Relaxed structures: Pm-3m BaMoO3(100) on P63/mmc PtSn(10-10)

4 cells of BaMoO3(100) on 3 of PtSn(10-10), with [010] along [1-210]; the film is strained by +2.4% and +1.7% in the plane and −1.2% along its normal. The learned potential PET-MAD placed the film on the substrate, for up to three pairs of terminations. DFT then relaxed up to 6 Å on each side of the interface, with the rest of the substrate held and the rest of the film rigid, and the same atoms of each slab alone.

The interface (12 Ba, 12 Mo, 36 O, 24 Pt and 24 Sn atoms), relaxed in r2SCAN+rVV10:
108
Lattice="4.1281 0 0 0 16.3988 0 0 0 38.4" pbc="T T F"
Sn 4.127 1.37 6.962
Sn 4.127 6.836 6.962
Sn 4.127 12.302 6.962
Pt 2.061 2.757 8.018
Pt 2.06 5.452 8.021
Pt 2.061 8.223 8.018
Pt 2.06 10.918 8.021
Pt 2.061 13.689 8.018
Pt 2.06 16.384 8.021
Sn 4.127 4.101 9.155
Sn 4.127 9.567 9.155
Sn 4.127 15.034 9.155
Sn 2.066 1.369 10.353
Sn 2.066 6.836 10.353
Sn 2.066 12.302 10.353
Pt 4.126 -0.001 11.532
Pt 4.127 2.734 11.534
Pt 4.126 5.465 11.532
Pt 4.127 8.2 11.534
Pt 4.126 10.932 11.532
Pt 4.127 13.667 11.534
Sn 2.064 4.1 12.708
Sn 2.064 9.566 12.708
Sn 2.064 15.032 12.708
Sn 0 1.367 13.9
Sn 0 6.833 13.9
Sn 0 12.299 13.9
Pt 2.064 0.002 15.079
Pt 2.064 2.728 15.079
Pt 2.064 5.463 15.084
Pt 2.064 8.193 15.087
Pt 2.064 10.938 15.085
Pt 2.064 13.669 15.086
Sn 0 9.565 16.23
Sn 0 4.082 16.276
Sn 0 15.049 16.286
Sn 2.063 1.358 17.463
Sn 2.063 6.792 17.476
Sn 2.063 12.338 17.474
Pt 4.127 8.163 18.586
Pt 4.127 10.962 18.579
Pt 4.127 0.045 18.677
Pt 4.127 2.681 18.656
Pt 4.127 5.472 18.697
Pt 4.127 13.65 18.705
Sn 2.063 9.564 19.378
Sn 2.063 4.095 19.561
Sn 2.063 15.027 19.577
O 2.062 1.34 21.438
Mo 4.127 1.344 21.386
Mo 4.127 5.501 21.517
Mo 4.127 9.528 21.514
Mo 4.127 13.557 21.513
O 4.127 3.448 21.582
O 2.063 5.432 21.562
O 4.127 7.444 21.608
O 2.063 9.53 21.59
O 4.127 11.617 21.603
O 2.063 13.626 21.559
O 4.127 15.602 21.591
Ba 2.063 3.344 23.419
Ba 2.063 15.715 23.416
O 4.127 1.33 23.485
Ba 2.063 7.471 23.468
O 4.127 9.53 23.528
Ba 2.063 11.59 23.467
O 4.127 5.43 23.557
O 4.127 13.625 23.557
O 2.063 1.328 25.486
Mo 4.127 1.328 25.471
O 4.126 3.373 25.503
O 2.063 5.42 25.514
Mo 4.127 5.416 25.509
O 4.126 7.475 25.516
O 2.063 9.528 25.504
Mo 4.127 9.529 25.506
O 4.126 11.583 25.516
O 2.063 13.637 25.514
Mo 4.127 13.64 25.509
O 4.126 15.684 25.503
Ba 2.059 3.377 27.444
Ba 2.059 7.476 27.444
Ba 2.059 11.576 27.444
Ba 2.059 15.676 27.444
O 0.001 1.331 27.467
O 0.001 5.43 27.467
O 0.001 9.53 27.467
O 0.001 13.63 27.467
O 2.065 1.328 29.489
Mo 4.127 1.329 29.475
O 0.001 3.377 29.487
O 2.065 5.428 29.489
Mo 4.127 5.428 29.475
O 0.001 7.477 29.487
O 2.065 9.528 29.489
Mo 4.127 9.528 29.475
O 0.001 11.577 29.487
O 2.065 13.627 29.489
Mo 4.127 13.628 29.475
O 0.001 15.677 29.487
Ba 2.065 3.378 31.326
Ba 2.065 7.477 31.326
Ba 2.065 11.577 31.326
Ba 2.065 15.677 31.326
O 0 1.326 31.448
O 0 5.426 31.448
O 0 9.526 31.448
O 0 13.625 31.448

The strained slab of Pm-3m BaMoO3(100) alone (12 Ba, 12 Mo and 36 O atoms), relaxed in r2SCAN+rVV10:
60
Lattice="4.1281 0 0 0 16.3988 0 0 0 23.04" pbc="T T F"
O 2.063 1.322 6.586
Mo 4.124 1.32 6.638
O 4.125 3.371 6.574
O 2.063 5.421 6.584
Mo 4.125 5.419 6.638
O 4.125 7.474 6.574
O 2.062 9.521 6.585
Mo 4.125 9.519 6.638
O 4.126 11.571 6.574
O 2.062 13.621 6.584
Mo 4.126 13.618 6.638
O 4.125 15.674 6.574
Ba 2.06 3.372 8.452
Ba 2.061 7.471 8.451
Ba 2.061 11.571 8.452
Ba 2.061 15.671 8.452
O 4.127 1.323 8.568
O 4.126 5.423 8.568
O 4.127 9.523 8.568
O 4.126 13.622 8.568
O 2.063 1.322 10.543
O 4.126 3.372 10.544
O 2.062 5.422 10.542
O 4.126 7.472 10.545
O 2.063 9.521 10.543
O 4.126 11.572 10.545
O 2.062 13.621 10.542
O 4.126 15.671 10.545
Mo 4.126 1.322 10.552
Mo 4.126 5.422 10.551
Mo 4.126 9.521 10.552
Mo 4.126 13.621 10.551
O 0 1.324 12.509
Ba 2.059 3.37 12.486
O 0 5.423 12.509
Ba 2.059 7.47 12.486
O 0 9.523 12.509
Ba 2.059 11.569 12.486
O 0 13.623 12.509
Ba 2.059 15.669 12.486
O 2.064 1.321 14.532
Mo 4.126 1.322 14.517
O 0.001 3.371 14.529
O 2.064 5.421 14.532
Mo 4.126 5.422 14.517
O 0.001 7.47 14.529
O 2.064 9.521 14.532
Mo 4.126 9.521 14.517
O 0.001 11.57 14.529
O 2.064 13.621 14.532
Mo 4.126 13.621 14.517
O 0.001 15.67 14.529
Ba 2.064 3.371 16.368
Ba 2.064 7.471 16.368
Ba 2.064 11.57 16.368
Ba 2.064 15.67 16.368
O 4.127 1.319 16.49
O 4.127 5.419 16.49
O 4.127 9.519 16.49
O 4.127 13.619 16.49

The interface (12 Ba, 12 Mo, 36 O, 24 Pt and 24 Sn atoms), relaxed in r2SCAN+rVV10:
108
Lattice="4.1281 0 0 0 16.3988 0 0 0 38.4" pbc="T T F"
Sn 4.127 1.37 6.66
Sn 4.127 6.836 6.66
Sn 4.127 12.302 6.66
Pt 2.061 2.757 7.716
Pt 2.06 5.452 7.72
Pt 2.061 8.223 7.716
Pt 2.06 10.918 7.72
Pt 2.061 13.689 7.716
Pt 2.06 16.384 7.72
Sn 4.127 4.101 8.854
Sn 4.127 9.567 8.854
Sn 4.127 15.034 8.854
Sn 2.066 1.369 10.052
Sn 2.066 6.836 10.052
Sn 2.066 12.302 10.052
Pt 4.126 -0.001 11.231
Pt 4.127 2.734 11.233
Pt 4.126 5.465 11.231
Pt 4.127 8.2 11.233
Pt 4.126 10.932 11.231
Pt 4.127 13.667 11.233
Sn 2.064 4.1 12.407
Sn 2.064 9.566 12.407
Sn 2.064 15.032 12.407
Sn 0 1.367 13.598
Sn 0 6.833 13.598
Sn 0 12.299 13.598
Pt 2.064 0.001 14.768
Pt 2.064 2.732 14.768
Pt 2.064 5.483 14.775
Pt 2.064 8.2 14.791
Pt 2.064 10.932 14.791
Pt 2.064 13.649 14.775
Sn 0 4.113 15.907
Sn 0 15.019 15.908
Sn 0 9.566 15.998
Sn 2.062 1.365 17.154
Sn 2.062 6.895 17.204
Sn 2.062 12.238 17.203
Pt 4.126 0.013 18.222
Pt 4.126 2.718 18.217
Pt 4.126 5.498 18.228
Pt 4.126 13.633 18.231
Pt 4.126 8.196 18.407
Pt 4.126 10.937 18.405
Sn 2.062 4.155 19.169
Sn 2.062 14.973 19.172
Sn 2.062 9.57 19.437
Ba 4.123 7.403 21.705
O 2.06 9.58 21.653
Ba 4.124 11.762 21.699
Ba 4.125 3.356 21.868
O 2.059 5.507 21.895
O 2.059 13.66 21.89
Ba 4.125 15.816 21.865
O 2.059 1.383 21.956
Mo 2.059 9.584 23.726
O 4.123 9.584 23.721
Mo 2.059 1.384 23.844
Mo 2.059 5.494 23.795
O 4.123 5.484 23.818
O 2.059 7.543 23.762
O 2.059 11.624 23.758
Mo 2.059 13.672 23.792
O 4.123 13.682 23.815
O 4.123 1.384 23.867
O 2.059 3.439 23.858
O 2.059 15.727 23.855
O 2.059 1.383 25.838
Ba 4.123 3.451 25.82
O 2.059 5.503 25.822
Ba 4.123 7.556 25.771
O 2.059 9.584 25.787
Ba 4.123 11.611 25.77
O 2.059 13.663 25.821
Ba 4.123 15.714 25.819
Mo 2.058 1.384 27.771
O 4.124 1.384 27.775
O 2.061 3.433 27.776
Mo 2.058 5.484 27.771
O 4.124 5.484 27.775
O 2.061 7.533 27.776
Mo 2.058 9.583 27.771
O 4.124 9.583 27.775
O 2.061 11.633 27.776
Mo 2.058 13.683 27.771
O 4.124 13.683 27.775
O 2.061 15.732 27.776
O 2.061 1.382 29.761
O 2.061 5.482 29.761
O 2.061 9.581 29.761
O 2.061 13.681 29.761
Ba 4.12 3.433 29.852
Ba 4.12 7.533 29.852
Ba 4.12 11.633 29.852
Ba 4.12 15.732 29.852
Mo 2.06 1.388 31.67
O 4.123 1.383 31.75
Mo 2.06 5.488 31.67
O 4.123 5.483 31.75
Mo 2.06 9.587 31.67
O 4.123 9.583 31.75
Mo 2.06 13.687 31.67
O 4.123 13.682 31.75
O 2.06 3.431 31.757
O 2.06 7.531 31.757
O 2.06 11.63 31.757
O 2.06 15.73 31.757

The strained slab of Pm-3m BaMoO3(100) alone (12 Ba, 12 Mo and 36 O atoms), relaxed in r2SCAN+rVV10:
60
Lattice="4.1281 0 0 0 16.3988 0 0 0 23.04" pbc="T T F"
O 2.057 1.383 6.529
O 2.057 5.483 6.529
O 2.057 9.583 6.529
O 2.057 13.682 6.529
Ba 4.12 3.433 6.666
Ba 4.12 7.533 6.666
Ba 4.12 11.633 6.666
Ba 4.12 15.732 6.666
Mo 2.056 1.384 8.516
O 4.12 1.384 8.527
O 2.057 3.433 8.518
Mo 2.056 5.483 8.516
O 4.12 5.483 8.527
O 2.057 7.533 8.518
Mo 2.056 9.583 8.516
O 4.12 9.583 8.527
O 2.057 11.633 8.518
Mo 2.056 13.683 8.516
O 4.12 13.683 8.527
O 2.057 15.733 8.518
O 2.056 1.384 10.55
O 2.056 5.484 10.55
O 2.056 9.583 10.55
O 2.056 13.683 10.55
Ba 4.12 3.434 10.558
Ba 4.12 7.534 10.558
Ba 4.12 11.633 10.558
Ba 4.12 15.733 10.558
Mo 2.055 1.385 12.5
O 4.121 1.385 12.504
O 2.058 3.434 12.505
Mo 2.055 5.484 12.5
O 4.121 5.484 12.504
O 2.058 7.534 12.505
Mo 2.055 9.584 12.5
O 4.121 9.584 12.504
O 2.058 11.633 12.505
Mo 2.055 13.684 12.5
O 4.121 13.684 12.504
O 2.058 15.733 12.505
O 2.058 1.383 14.49
O 2.058 5.482 14.49
O 2.058 9.582 14.49
O 2.058 13.682 14.49
Ba 4.117 3.434 14.581
Ba 4.117 7.534 14.581
Ba 4.117 11.633 14.581
Ba 4.117 15.733 14.581
Mo 2.057 1.389 16.399
Mo 2.057 5.488 16.399
Mo 2.057 9.588 16.399
Mo 2.057 13.688 16.399
O 4.12 1.384 16.479
O 2.057 3.432 16.486
O 4.12 5.484 16.479
O 2.057 7.531 16.486
O 4.12 9.583 16.479
O 2.057 11.631 16.486
O 4.12 13.683 16.479
O 2.057 15.731 16.486
